Relaxed surfaces of Ni2C6P2O9 (P-43m)

Miller indices refer to the conventional cell with roughly a = 8.8 Å. A slab's termination, or an adsorbate's site, needn't be the most stable one. Unless it was free, the lattice is the bulk crystal's, which may come from another functional.

A (100) slab (24 C, 8 Ni, 36 O and 8 P atoms), relaxed in r2SCAN+rVV10:
76
Lattice="8.7777 0 0 0 8.7777 0 0 0 32.759" pbc="T T F"
O 7.256 1.522 6.989
O 1.522 7.256 6.989
C 6.967 1.811 8.052
C 1.811 6.967 8.052
Ni 6.547 2.231 9.738
Ni 2.231 6.547 9.738
C 4.849 1.835 10.103
C 6.943 3.929 10.103
C 1.835 4.849 10.103
C 3.929 6.943 10.103
O 0 0 10.208
O 3.768 1.56 10.345
O 1.56 3.768 10.345
O 7.218 5.01 10.345
O 5.01 7.218 10.345
P 7.748 1.029 10.959
P 1.029 7.748 10.959
O 1.77 0.001 11.985
O 0.001 1.77 11.985
O 8.776 7.008 11.985
O 7.008 8.776 11.985
P 1.026 1.026 13.013
P 7.751 7.751 13.013
O 4.999 1.564 13.539
O 7.214 3.779 13.539
O 1.564 4.999 13.539
O 3.779 7.214 13.539
O 0 0 13.758
C 3.928 1.839 13.818
C 1.839 3.928 13.818
C 6.938 4.85 13.818
C 4.85 6.938 13.818
Ni 2.239 2.239 14.221
Ni 6.539 6.539 14.221
O 7.208 1.569 15.772
O 1.569 7.208 15.772
C 1.843 1.843 15.913
C 6.935 6.935 15.913
C 6.935 1.843 16.846
C 1.843 6.935 16.846
O 1.569 1.569 16.987
O 7.208 7.208 16.987
Ni 6.539 2.239 18.538
Ni 2.239 6.539 18.538
C 4.85 1.839 18.941
C 6.938 3.928 18.941
C 1.839 4.85 18.941
C 3.928 6.938 18.941
O 0 0 19.001
O 3.779 1.564 19.22
O 1.564 3.779 19.22
O 7.214 4.999 19.22
O 4.999 7.214 19.22
P 7.751 1.026 19.746
P 1.026 7.751 19.746
O 7.008 0.001 20.774
O 8.776 1.77 20.774
O 0.001 7.008 20.774
O 1.77 8.776 20.774
P 1.029 1.029 21.8
P 7.748 7.748 21.8
O 5.01 1.56 22.414
O 7.218 3.768 22.414
O 1.56 5.01 22.414
O 3.768 7.218 22.414
O 0 0 22.551
C 3.929 1.835 22.656
C 1.835 3.929 22.656
C 6.943 4.849 22.656
C 4.849 6.943 22.656
Ni 2.231 2.231 23.021
Ni 6.547 6.547 23.021
C 1.811 1.811 24.707
C 6.967 6.967 24.707
O 1.522 1.522 25.77
O 7.256 7.256 25.77

A (110) slab (24 C, 8 Ni, 36 O and 8 P atoms), relaxed in r2SCAN+rVV10:
76
Lattice="8.7777 0 0 0 12.4135 0 0 0 29.4709" pbc="T T F"
O 1.541 2.442 7.055
O 1.541 9.971 7.055
C 1.822 1.484 7.603
C 1.822 10.93 7.603
Ni 2.243 0 8.505
C 3.96 0 8.977
O 7.371 4.603 9.189
O 7.371 7.81 9.189
O 5.061 0 9.281
C 7.031 4.066 10.134
C 7.031 8.348 10.134
P 1.048 0 10.218
O 0.011 1.256 10.401
O 0.011 11.158 10.401
O 3.758 2.282 11.443
O 3.758 10.132 11.443
C 4.84 2.641 11.507
C 4.84 9.773 11.507
O 6.997 0 11.623
P 7.737 1.454 11.64
Ni 6.539 3.169 11.6
Ni 6.539 9.244 11.6
P 7.737 10.96 11.64
O 1.759 0 11.687
O 8.744 1.252 12.909
O 8.744 11.162 12.909
P 0.988 0 13.125
O 1.548 3.796 13.115
C 6.877 4.079 13.093
C 6.877 8.334 13.093
O 1.548 8.617 13.115
C 1.815 4.738 13.702
C 1.815 7.676 13.702
O 4.926 0 13.785
O 7.113 4.639 14.06
O 7.113 7.775 14.06
C 3.873 0 14.224
Ni 2.199 6.207 14.634
Ni 2.199 0 14.837
C 3.873 6.207 15.247
O 7.113 1.568 15.411
O 7.113 10.845 15.411
O 4.926 6.207 15.686
C 1.815 1.469 15.769
C 1.815 10.944 15.769
P 0.988 6.207 16.345
C 6.877 2.127 16.377
O 1.548 2.411 16.356
O 1.548 10.003 16.356
C 6.877 10.286 16.377
O 8.744 4.955 16.562
O 8.744 7.459 16.562
P 7.737 4.753 17.831
O 1.759 6.207 17.784
O 6.997 6.207 17.848
P 7.737 7.66 17.831
Ni 6.539 3.037 17.871
Ni 6.539 9.376 17.871
C 4.84 3.566 17.963
O 3.758 3.925 18.027
O 3.758 8.489 18.027
C 4.84 8.848 17.963
O 0.011 4.951 19.07
O 0.011 7.463 19.07
C 7.031 2.141 19.337
P 1.048 6.207 19.253
C 7.031 10.273 19.337
O 5.061 6.207 20.19
O 7.371 1.604 20.282
O 7.371 10.81 20.282
C 3.96 6.207 20.494
Ni 2.243 6.207 20.966
C 1.822 4.723 21.868
C 1.822 7.691 21.868
O 1.541 3.764 22.415
O 1.541 8.649 22.415

A (111) slab (36 C, 12 Ni, 54 O and 12 P atoms), relaxed in r2SCAN+rVV10 with the first 70 atoms held:
114
Lattice="12.4135 0 0 6.2068 10.7504 0 0 0 31.696" pbc="T T F"
P 6.207 3.583 11.655
O 4.642 0.126 12.058
O 7.772 0.126 12.058
O 2.43 3.957 12.058
O 9.984 3.957 12.058
O 3.995 6.667 12.058
O 8.419 6.667 12.058
C 10.936 3.856 12.677
C 13.891 3.856 12.677
C 8.807 7.543 12.677
C 16.02 7.543 12.677
C 10.285 10.102 12.677
C 14.543 10.102 12.677
Ni 12.414 3.654 13.653
Ni 9.371 8.923 13.653
Ni 15.456 8.923 13.653
Ni 6.207 3.583 13.753
O 1.252 0.723 13.923
O 11.161 0.723 13.923
O 6.207 9.305 13.923
C 4.73 2.731 14.268
C 7.684 2.731 14.268
C 6.207 5.289 14.268
P 12.414 1.677 14.352
P 7.659 9.912 14.352
P 17.168 9.912 14.352
O 3.777 2.181 14.57
O 8.637 2.181 14.57
O 6.207 6.389 14.57
C 12.414 4.709 15.089
C 10.285 8.396 15.089
C 14.543 8.396 15.089
O 12.414 1.446 15.967
O 12.414 5.36 16.026
O 10.849 8.07 16.026
O 13.978 8.07 16.026
O 7.459 10.028 15.967
O 17.368 10.028 15.967
P 0 0 16.723
O 3.777 0.374 17.126
O 8.637 0.374 17.126
O 2.212 3.084 17.126
O 10.201 3.084 17.126
O 4.642 7.293 17.126
O 7.772 7.293 17.126
C 4.73 0.272 17.745
C 7.684 0.272 17.745
C 2.601 3.96 17.745
C 9.813 3.96 17.745
C 4.078 6.518 17.745
C 8.336 6.518 17.745
Ni 6.207 0.071 18.721
Ni 3.165 5.34 18.721
Ni 9.249 5.34 18.721
Ni 0 0 18.821
O 12.414 5.721 18.99
O 11.161 7.89 18.99
O 13.666 7.89 18.99
C 12.414 1.706 19.336
C 7.684 9.898 19.336
C 17.143 9.898 19.336
P 10.962 6.329 19.42
P 13.865 6.329 19.42
P 12.414 8.843 19.42
O 12.414 2.806 19.638
O 8.637 9.348 19.638
O 16.19 9.348 19.638
C 6.207 1.125 20.157
C 4.078 4.813 20.157
C 8.336 4.813 20.157
O 10.804 3.737 6.973
O 14.023 3.737 6.973
O 8.639 7.488 6.973
O 16.189 7.488 6.973
O 10.248 10.276 6.973
O 14.579 10.276 6.973
C 3.628 0.386 7.594
C 8.786 0.386 7.594
C 2.148 2.949 7.594
C 10.266 2.949 7.594
C 4.727 7.416 7.594
C 7.687 7.416 7.594
Ni 3.047 1.759 8.58
Ni 9.367 1.759 8.58
Ni 6.207 7.232 8.58
O 6.207 2.134 8.849
O 4.952 4.308 8.849
O 7.462 4.308 8.849
P 4.749 2.742 9.284
P 7.664 2.742 9.284
P 6.207 5.267 9.284
C 2.123 1.226 10.006
C 10.29 1.226 10.006
C 6.207 8.299 10.006
O 1.561 0.901 10.945
O 10.852 0.901 10.945
O 4.956 2.861 10.898
O 7.458 2.861 10.898
O 6.207 5.028 10.898
O 6.207 8.948 10.945
O 11.159 6.442 21.04
O 13.669 6.442 21.04
O 12.414 8.616 21.04
O 6.207 1.76 21.103
O 4.628 4.495 21.103
O 7.786 4.495 21.103
P 12.414 7.167 21.805
Ni 12.414 7.167 23.887
C 10.934 6.313 24.412
C 13.893 6.313 24.412
C 12.414 8.875 24.412
O 9.982 5.763 24.71
O 14.845 5.763 24.71
O 12.414 9.974 24.71
